Relaxed point defects in Cd2SiP4O14 (C2/c)

Each is one defect in a periodic cell, named by the atoms that it adds and removes. Nearby atoms may have rearranged, and its site needn't be the most stable one. Unless it was free, the lattice is the bulk crystal's, which may come from another functional.

Fe in place of one Cd atom (Cd11FeO84P24Si6, charge +1, atomic moments summing to 4.8 μB), loosely relaxed in r2SCAN:
126
Lattice="8.6604 -7.7571 -0.0066 8.6604 7.7571 -0.0066 -2.8938 0 12.2062" pbc="T T T"
O 10.136 1.48 0.149
O 10.207 -3.774 0.199
O 1.454 -1.064 0.152
O 5.09 -2.681 0.593
O 13.741 -0.044 0.565
O 4.995 2.329 0.732
P 14.829 0.895 1.013
P 6.102 -1.681 1.051
P 6.065 3.364 1.081
O 10.597 -0.701 1.372
O 2.214 1.922 1.55
O 14.429 2.218 1.546
O 10.756 4.63 1.477
P 10.409 -4.403 1.638
P 1.731 -1.702 1.585
Cd 12.529 -1.718 1.594
O 5.536 -0.387 1.581
P 10.314 0.742 1.554
Fe 3.9 0.799 1.589
Cd 12.532 3.341 1.583
O 5.615 4.682 1.563
O 15.744 0.177 2.037
O 7.088 -2.301 2.085
O 8.869 0.904 2.129
O 7.054 2.761 2.104
O 8.932 -4.286 2.16
O 8.979 6.167 2.207
O 2.737 -0.789 2.3
O 11.324 -3.522 2.449
O 11.307 1.539 2.379
Si 7.957 -3.296 3.025
Si 7.924 1.813 3.059
Si 7.95 7.066 3.066
O 4.493 1.405 3.455
O 4.544 -3.611 3.673
O 13.242 -1.029 3.704
O 6.987 -4.222 3.919
O 6.935 0.834 3.881
O 7.018 6.085 3.94
O 8.82 -2.366 4.001
O 0.101 0.303 4.02
O 8.747 2.729 4.073
P 5.473 0.674 4.394
P 5.544 -4.4 4.498
Cd 3.288 -1.834 4.489
O 10.122 -0.326 4.522
Cd 12.023 0.812 4.509
O 1.528 2.247 4.509
Cd 3.375 3.438 4.497
O 10.071 4.781 4.512
P 5.574 5.924 4.526
O 5.19 -0.754 4.639
O 13.926 1.911 4.661
O 5.289 4.476 4.693
P 9.729 -1.658 5.045
P 1.081 0.939 5.042
P 9.686 3.463 5.075
O 10.827 -2.587 5.487
O 2.132 -0.056 5.46
O 10.79 2.541 5.512
O 5.56 1.511 5.737
O 5.705 -3.67 5.909
O 14.417 -1.115 5.932
O 8.712 -1.483 6.272
O 0.084 1.147 6.267
O 8.681 3.667 6.306
O 3.611 -2.537 6.705
O 12.352 0.059 6.732
O 3.559 2.636 6.68
P 4.695 -3.486 7.142
P 4.662 1.688 7.062
P 13.416 -0.91 7.169
O 9.188 -4.449 7.512
O 0.497 -1.898 7.507
O 9.151 0.693 7.508
O 4.296 0.366 7.619
P 8.889 -5.889 7.671
O 4.289 -4.811 7.667
Cd 11.081 -3.352 7.681
O 12.989 -2.23 7.695
Cd 2.402 -0.806 7.694
P 8.877 -0.753 7.687
Cd 11.07 1.768 7.708
P 8.868 4.42 7.704
O 5.67 2.393 8.011
O 7.425 -6.043 8.196
O 5.62 -2.794 8.183
O 14.37 -0.26 8.219
O 7.441 -0.941 8.272
O 7.435 4.27 8.317
O 9.884 -1.541 8.5
O 1.191 1.036 8.506
O 9.87 3.623 8.514
Si 6.521 -6.982 9.141
Si 6.468 3.247 9.111
Si 6.482 -1.876 9.171
O 3.095 -1.528 9.811
O 11.777 1.022 9.787
O 3.043 3.599 9.765
O 5.544 -6.059 10.027
O 7.318 2.252 10.039
O 5.537 -0.924 10.077
O 5.495 4.093 10.086
O 7.317 -2.818 10.168
O -1.192 -0.017 10.179
P 4.103 -5.923 10.607
O 8.687 -4.834 10.595
Cd 1.903 -3.401 10.581
O 0.152 -2.032 10.648
Cd 10.605 -0.842 10.579
P 4.087 -0.718 10.613
Cd 1.893 1.772 10.561
P 4.05 4.325 10.629
O 8.724 0.33 10.66
O 3.8 -4.486 10.806
O 3.81 0.733 10.753
O 12.487 -1.986 10.853
P 8.26 1.655 11.125
P 8.29 -3.519 11.153
P -0.354 -0.775 11.226
O 9.371 -2.578 11.597
O 9.286 2.672 11.554
O 0.665 0.174 11.857
O 12.954 1.085 12
O 4.115 3.517 12.014
O 4.219 -1.38 12.067

Fe in place of one Cd atom (Cd11FeO84P24Si6, charge +3, atomic moments summing to 3.1 μB), loosely relaxed in r2SCAN:
126
Lattice="8.6604 -7.7571 -0.0066 8.6604 7.7571 -0.0066 -2.8938 0 12.2062" pbc="T T T"
O 1.469 -1.095 0.142
O 10.233 -3.763 0.202
O 10.136 1.448 0.153
O 5.089 -2.673 0.597
O 13.738 -0.044 0.568
O 4.989 2.334 0.737
P 14.826 0.9 1.01
P 6.109 -1.674 1.052
P 6.068 3.358 1.093
O 10.609 -0.72 1.391
O 2.194 1.92 1.55
O 14.412 2.225 1.534
O 10.756 4.626 1.525
P 10.41 -4.406 1.642
P 1.733 -1.702 1.589
Cd 12.537 -1.738 1.594
O 5.555 -0.385 1.591
P 10.317 0.722 1.568
Fe 3.892 0.793 1.589
Cd 12.523 3.347 1.573
O 5.629 4.678 1.582
O 15.747 0.2 2.033
O 7.101 -2.301 2.074
O 8.878 0.882 2.145
O 7.058 2.739 2.102
O 8.936 -4.274 2.162
O 8.989 6.195 2.218
O 2.745 -0.785 2.29
O 11.315 1.53 2.381
O 11.341 -3.537 2.455
Si 7.962 -3.289 3.018
Si 7.919 1.788 3.065
Si 7.951 7.09 3.064
O 4.493 1.392 3.447
O 4.519 -3.641 3.689
O 13.229 -1.034 3.72
O 6.982 -4.212 3.912
O 6.93 0.812 3.892
O 7.016 6.104 3.934
O 8.822 -2.364 4.014
O 0.079 0.337 4.032
O 8.743 2.698 4.091
P 5.464 0.656 4.389
P 5.551 -4.403 4.497
Cd 3.267 -1.846 4.48
O 10.132 -0.323 4.532
Cd 12.032 0.814 4.493
O 1.56 2.246 4.506
Cd 3.402 3.43 4.483
O 10.057 4.766 4.523
P 5.584 5.935 4.529
O 5.163 -0.768 4.648
O 13.94 1.9 4.67
O 5.299 4.485 4.712
P 9.733 -1.661 5.047
P 1.08 0.948 5.043
P 9.676 3.441 5.081
O 10.847 -2.573 5.492
O 2.11 -0.066 5.47
O 10.802 2.539 5.52
O 5.522 1.51 5.726
O 5.708 -3.673 5.908
O 14.431 -1.099 5.937
O 8.728 -1.479 6.281
O 0.091 1.199 6.268
O 8.679 3.644 6.319
O 3.593 -2.568 6.718
O 12.341 0.045 6.733
O 3.53 2.628 6.691
P 4.708 -3.488 7.142
P 4.645 1.684 7.057
P 13.433 -0.896 7.17
O 9.189 -4.413 7.542
O 0.487 -1.911 7.502
O 9.153 0.706 7.509
O 4.281 0.357 7.617
P 8.889 -5.864 7.679
O 4.306 -4.825 7.664
Cd 11.097 -3.342 7.68
O 13.004 -2.227 7.69
Cd 2.386 -0.804 7.701
P 8.886 -0.748 7.692
Cd 11.075 1.777 7.708
P 8.864 4.401 7.712
O 5.664 2.387 7.993
O 7.428 -6.024 8.199
O 5.631 -2.801 8.177
O 14.372 -0.248 8.223
O 7.461 -0.946 8.282
O 7.449 4.24 8.345
O 9.928 -1.506 8.492
O 1.207 1.066 8.5
O 9.899 3.632 8.51
Si 6.524 -6.964 9.147
Si 6.458 3.216 9.114
Si 6.49 -1.88 9.174
O 3.089 -1.517 9.797
O 11.767 1.026 9.775
O 3.021 3.634 9.767
O 5.533 -6.039 10.014
O 7.291 2.188 10.031
O 5.538 -0.928 10.066
O 5.489 4.064 10.088
O 7.329 -2.821 10.165
O -1.195 0.009 10.191
P 4.096 -5.913 10.596
O 8.701 -4.833 10.59
Cd 1.898 -3.374 10.599
O 0.167 -2.007 10.601
Cd 10.632 -0.845 10.6
P 4.09 -0.716 10.601
Cd 1.902 1.776 10.584
P 4.054 4.323 10.637
O 8.747 0.317 10.669
O 3.819 0.743 10.719
O 3.78 -4.478 10.789
O 12.514 -1.979 10.864
P 8.243 1.64 11.127
P 8.301 -3.515 11.153
P -0.353 -0.772 11.216
O 9.262 2.672 11.537
O 9.398 -2.582 11.583
O 0.667 0.169 11.859
O 12.938 1.096 11.987
O 4.102 3.508 12.01
O 4.209 -1.371 12.051

Fe in place of one Cd atom (Cd11FeO84P24Si6, charge +1, atomic moments summing to 4.9 μB), loosely relaxed in HSE06:
126
Lattice="8.6604 -7.7571 -0.0066 8.6604 7.7571 -0.0066 -2.8938 0 12.2062" pbc="T T T"
O 10.21 -3.788 0.2
O 1.459 -1.054 0.166
O 10.137 1.472 0.155
O 5.114 -2.694 0.59
O 13.757 -0.057 0.567
O 5.021 2.309 0.736
P 6.117 -1.689 1.044
P 14.837 0.889 1.004
P 6.073 3.362 1.074
O 10.603 -0.687 1.393
O 14.425 2.204 1.535
O 5.6 4.669 1.547
O 10.781 4.656 1.506
P 10.405 -4.402 1.641
P 1.732 -1.686 1.595
Cd 12.527 -1.715 1.596
O 5.53 -0.409 1.571
Fe 3.905 0.797 1.586
P 10.313 0.752 1.562
O 2.221 1.932 1.557
Cd 12.538 3.339 1.584
O 15.764 0.188 2.024
O 7.107 -2.297 2.076
O 8.873 0.92 2.134
O 7.066 2.775 2.095
O 8.938 -4.281 2.172
O 8.991 6.187 2.229
O 2.736 -0.772 2.3
O 11.328 -3.53 2.443
O 11.3 1.551 2.382
Si 7.959 -3.291 3.026
Si 7.925 1.828 3.058
Si 7.945 7.078 3.07
O 4.504 1.407 3.446
O 4.542 -3.617 3.681
O 13.237 -1.017 3.7
O 6.979 -4.215 3.906
O 6.934 0.846 3.867
O 7.003 6.097 3.927
O 8.802 -2.363 4.016
O 0.083 0.306 4.04
O 8.728 2.747 4.08
P 5.48 0.684 4.387
P 5.546 -4.401 4.495
Cd 3.29 -1.839 4.498
O 10.134 -0.346 4.533
Cd 12.019 0.818 4.509
O 1.534 2.234 4.523
Cd 3.363 3.448 4.499
O 10.08 4.771 4.527
P 5.565 5.935 4.515
O 5.185 -0.738 4.618
O 13.926 1.914 4.649
O 5.271 4.491 4.667
P 9.72 -1.665 5.055
P 1.075 0.933 5.051
P 9.674 3.461 5.083
O 10.801 -2.606 5.495
O 2.119 -0.065 5.46
O 10.762 2.526 5.514
O 5.554 1.511 5.73
O 5.708 -3.679 5.903
O 14.409 -1.117 5.92
O 8.714 -1.477 6.281
O 0.093 1.151 6.279
O 8.679 3.678 6.311
O 3.637 -2.526 6.7
O 12.367 0.07 6.728
O 3.585 2.659 6.676
P 4.706 -3.487 7.133
P 4.67 1.699 7.056
P 13.422 -0.905 7.159
O 9.201 -4.462 7.537
O 0.497 -1.904 7.521
O 9.156 0.68 7.53
O 4.278 -4.801 7.65
O 4.286 0.386 7.611
P 8.891 -5.896 7.682
Cd 11.088 -3.349 7.684
O 12.988 -2.217 7.683
Cd 2.407 -0.814 7.693
P 8.875 -0.761 7.695
Cd 11.069 1.766 7.709
P 8.865 4.418 7.708
O 5.688 2.389 8.001
O 7.433 -6.051 8.208
O 5.638 -2.813 8.173
O 14.386 -0.263 8.199
O 7.443 -0.957 8.277
O 7.445 4.259 8.335
O 9.877 -1.55 8.503
O 1.191 1.024 8.507
O 9.872 3.628 8.51
Si 6.519 -6.99 9.136
Si 6.469 3.238 9.114
Si 6.483 -1.893 9.168
O 3.103 -1.537 9.809
O 11.773 1.008 9.781
O 3.043 3.602 9.768
O 5.531 -6.072 10.01
O 5.537 -0.942 10.07
O 7.299 2.243 10.054
O 5.489 4.082 10.079
O 7.3 -2.837 10.171
O -1.21 -0.017 10.191
Cd 1.898 1.772 10.547
O 8.699 -4.823 10.608
Cd 1.895 -3.404 10.579
Cd 10.601 -0.846 10.58
P 4.093 -0.729 10.606
P 12.755 1.823 10.587
P 4.052 4.323 10.625
O 0.16 -2.013 10.663
O 8.733 0.346 10.67
O 3.808 0.717 10.73
O 3.784 -4.502 10.779
O 12.486 -1.993 10.844
P 8.251 1.66 11.134
P 8.28 -3.517 11.156
P -0.367 -0.768 11.232
O 9.346 -2.566 11.599
O 9.262 2.686 11.559
O 0.644 0.186 11.861
O 12.945 1.089 11.987
O 4.11 3.518 12.005
O 4.22 -1.371 12.061

Fe in place of one Cd atom (Cd11FeO84P24Si6, atomic moments summing to 3.9 μB), loosely relaxed in HSE06:
126
Lattice="8.6604 -7.7571 -0.0066 8.6604 7.7571 -0.0066 -2.8938 0 12.2062" pbc="T T T"
O 10.187 -3.756 0.186
O 1.477 -1.097 0.171
O 10.154 1.487 0.164
O 5.124 -2.697 0.587
O 13.746 -0.056 0.578
O 5.069 2.426 0.668
P 6.121 -1.679 1.043
P 14.821 0.893 1.018
P 6.113 3.434 1.055
O 10.607 -0.672 1.398
O 10.676 4.547 1.447
O 2.134 1.928 1.523
O 14.404 2.207 1.547
O 5.667 4.75 1.55
P 10.378 -4.409 1.62
P 1.692 -1.776 1.592
Cd 12.517 -1.743 1.601
O 5.577 -0.406 1.572
Fe 3.875 0.788 1.573
P 10.315 0.765 1.571
Cd 12.526 3.376 1.593
O 15.753 0.203 2.043
O 8.909 -4.269 2.149
O 7.107 -2.309 2.07
O 8.872 0.936 2.132
O 7.096 2.829 2.088
O 8.918 6.123 2.173
O 11.298 -3.534 2.431
O 2.675 -0.931 2.367
O 11.301 1.56 2.394
Si 7.951 -3.294 3.023
Si 7.924 1.86 3.049
Si 7.941 7.05 3.051
O 4.528 1.507 3.593
O 4.544 -3.612 3.687
O 13.23 -1.01 3.692
O 6.979 -4.22 3.911
O 6.958 0.891 3.893
O 6.993 6.099 3.937
O 8.801 -2.374 4.016
O 0.11 0.247 4.032
O 8.761 2.766 4.061
P 5.507 0.736 4.444
P 5.546 -4.397 4.498
Cd 3.319 -1.774 4.458
P 14.212 -1.821 4.503
O 10.154 -0.376 4.529
Cd 12.018 0.821 4.5
O 1.477 2.235 4.544
Cd 3.37 3.378 4.465
O 10.115 4.782 4.526
O 5.223 -0.697 4.659
O 13.925 1.919 4.663
O 5.253 4.498 4.669
P 9.731 -1.692 5.051
P 1.058 0.917 5.06
P 9.7 3.474 5.07
O 10.799 -2.648 5.492
O 2.127 -0.046 5.485
O 10.778 2.529 5.511
O 5.661 1.498 5.835
O 5.714 -3.675 5.905
O 14.386 -1.109 5.914
O 8.722 -1.492 6.275
O 0.062 1.103 6.288
O 8.7 3.685 6.297
O 3.637 -2.518 6.684
O 12.33 0.062 6.715
O 3.619 2.64 6.678
P 4.702 -3.476 7.126
P 13.389 -0.909 7.144
P 4.704 1.693 7.095
O 9.181 -4.492 7.515
O 0.515 -1.901 7.515
O 9.173 0.662 7.523
O 4.276 -4.789 7.649
O 4.302 0.382 7.644
Cd 11.081 -3.4 7.69
O 12.958 -2.223 7.663
Cd 2.421 -0.8 7.699
P 8.881 -0.777 7.686
P 0.22 1.83 7.693
Cd 11.071 1.771 7.708
P 8.879 4.421 7.697
O 5.67 2.393 8.087
O 7.428 -6.083 8.23
O 5.629 -2.801 8.17
O 14.338 -0.254 8.185
O 7.441 -0.953 8.258
O 7.449 4.265 8.294
O 9.868 -1.576 8.503
O 1.194 1.021 8.517
O 9.875 3.624 8.505
Si 6.5 -7.026 9.145
Si 6.483 3.284 9.133
Si 6.481 -1.881 9.158
O 3.113 -1.538 9.805
O 11.764 1.015 9.788
O 3.076 3.609 9.792
O 5.527 -6.094 10.024
O 5.544 -0.934 10.067
O 7.322 2.318 10.093
O 5.518 4.176 10.061
O 7.304 -2.82 10.157
O -1.275 -0.13 10.163
O 8.694 -4.804 10.593
Cd 1.904 -3.391 10.585
O 0.089 -2.124 10.64
Cd 10.576 -0.837 10.581
P 4.099 -0.729 10.611
O 8.713 0.364 10.646
Cd 1.889 1.765 10.62
P 12.752 1.821 10.596
P 4.077 4.374 10.621
O 3.821 0.716 10.737
O 3.795 -4.5 10.776
O 12.479 -1.94 10.798
P 8.266 1.679 11.145
P 8.27 -3.506 11.155
P -0.375 -0.841 11.201
O 9.333 -2.548 11.598
O 9.311 2.664 11.577
O 0.667 0.11 11.722
O 4.236 -1.397 12.049
O 12.931 1.094 12
O 4.203 3.626 12.017

Fe in place of one Cd atom (Cd11FeO84P24Si6, charge +2, atomic moments summing to 2 μB), relaxed in HSE06:
126
Lattice="8.6604 -7.7571 -0.0066 8.6604 7.7571 -0.0066 -2.8938 0 12.2062" pbc="T T T"
O 10.253 -3.839 0.206
O 1.485 -1.027 0.166
O 10.109 1.431 0.158
O 5.06 -2.639 0.599
O 13.786 -0.066 0.571
O 4.957 2.208 0.752
P 6.078 -1.657 1.041
P 14.856 0.898 0.993
P 6.029 3.278 1.102
O 10.607 -0.716 1.41
O 14.432 2.224 1.491
P 10.456 -4.414 1.649
Cd 12.556 -1.698 1.602
P 1.792 -1.589 1.608
O 5.486 -0.332 1.573
P 10.307 0.723 1.568
Fe 3.911 0.794 1.551
O 2.268 1.88 1.559
Cd 12.527 3.311 1.588
O 5.536 4.571 1.572
O 10.872 4.766 1.603
O 15.78 0.216 2.027
O 7.069 -2.249 2.08
O 7.038 2.691 2.092
O 8.982 -4.268 2.173
O 8.87 0.877 2.157
O 2.826 -0.627 2.258
O 9.079 6.301 2.27
O 11.389 -3.563 2.445
O 11.292 1.536 2.374
Si 7.964 -3.268 3.005
Si 7.908 1.769 3.078
Si 7.961 7.132 3.089
O 4.473 1.388 3.32
O 4.537 -3.633 3.676
O 13.257 -1.019 3.717
O 6.986 -4.202 3.873
O 6.888 0.781 3.85
O 7.03 6.108 3.909
O 8.791 -2.324 3.995
O 0.057 0.381 4.062
O 8.677 2.703 4.109
P 5.414 0.634 4.309
P 5.558 -4.406 4.48
O 5.101 -0.781 4.533
O 10.127 -0.317 4.545
Cd 12.034 0.822 4.524
O 1.61 2.227 4.489
Cd 3.381 3.509 4.541
O 10.017 4.747 4.537
P 5.601 5.945 4.526
Cd 3.244 -1.927 4.561
O 13.956 1.905 4.629
O 5.313 4.5 4.691
P 9.703 -1.638 5.054
P 1.098 0.96 5.051
P 9.63 3.432 5.102
O 10.781 -2.586 5.487
O 2.098 -0.083 5.459
O 10.739 2.514 5.519
O 5.423 1.5 5.621
O 5.719 -3.687 5.891
O 14.457 -1.103 5.928
O 8.701 -1.46 6.283
O 0.124 1.231 6.268
O 8.647 3.644 6.339
O 3.651 -2.548 6.726
O 12.412 0.077 6.743
O 3.548 2.663 6.701
P 4.634 1.685 7.023
P 4.729 -3.511 7.137
P 13.468 -0.898 7.171
O 0.474 -1.927 7.529
O 9.137 0.699 7.531
O 4.305 -4.831 7.643
O 9.218 -4.427 7.59
O 4.278 0.368 7.582
P 8.906 -5.863 7.687
Cd 11.095 -3.3 7.68
Cd 2.383 -0.833 7.696
P 8.869 -0.744 7.701
Cd 11.072 1.759 7.714
P 8.847 4.395 7.729
O 4.368 5.543 7.691
O 5.708 2.366 7.917
O 7.44 -6.026 8.191
O 5.664 -2.839 8.176
O 14.428 -0.272 8.231
O 7.448 -0.96 8.302
O 7.439 4.233 8.385
O 9.891 -1.518 8.501
O 1.186 1.019 8.498
O 9.869 3.614 8.523
Si 6.537 -6.953 9.138
Si 6.445 3.176 9.097
Si 6.495 -1.916 9.18
O 3.015 3.615 9.745
O 3.104 -1.549 9.815
O 11.788 1.007 9.784
O 5.539 -6.04 10.003
O 7.257 2.154 10.029
O 5.54 -0.981 10.095
O 5.458 3.983 10.097
O 7.313 -2.858 10.189
O -1.17 0.079 10.234
Cd 1.927 1.776 10.485
P 4.105 -5.927 10.595
O 8.734 -4.836 10.598
Cd 1.883 -3.423 10.575
Cd 10.633 -0.855 10.582
P 4.092 -0.725 10.59
P 4.03 4.276 10.637
O 0.247 -1.897 10.661
O 8.774 0.35 10.707
O 3.827 0.728 10.677
O 3.775 -4.501 10.803
O 3.847 5.715 10.91
P 8.222 1.646 11.136
P 8.314 -3.534 11.153
P -0.341 -0.699 11.252
O 9.367 -2.575 11.603
O 9.17 2.737 11.559
O 0.668 0.262 11.941
O 12.972 1.08 11.981
O 4.013 3.42 12.001
O 4.181 -1.306 12.084
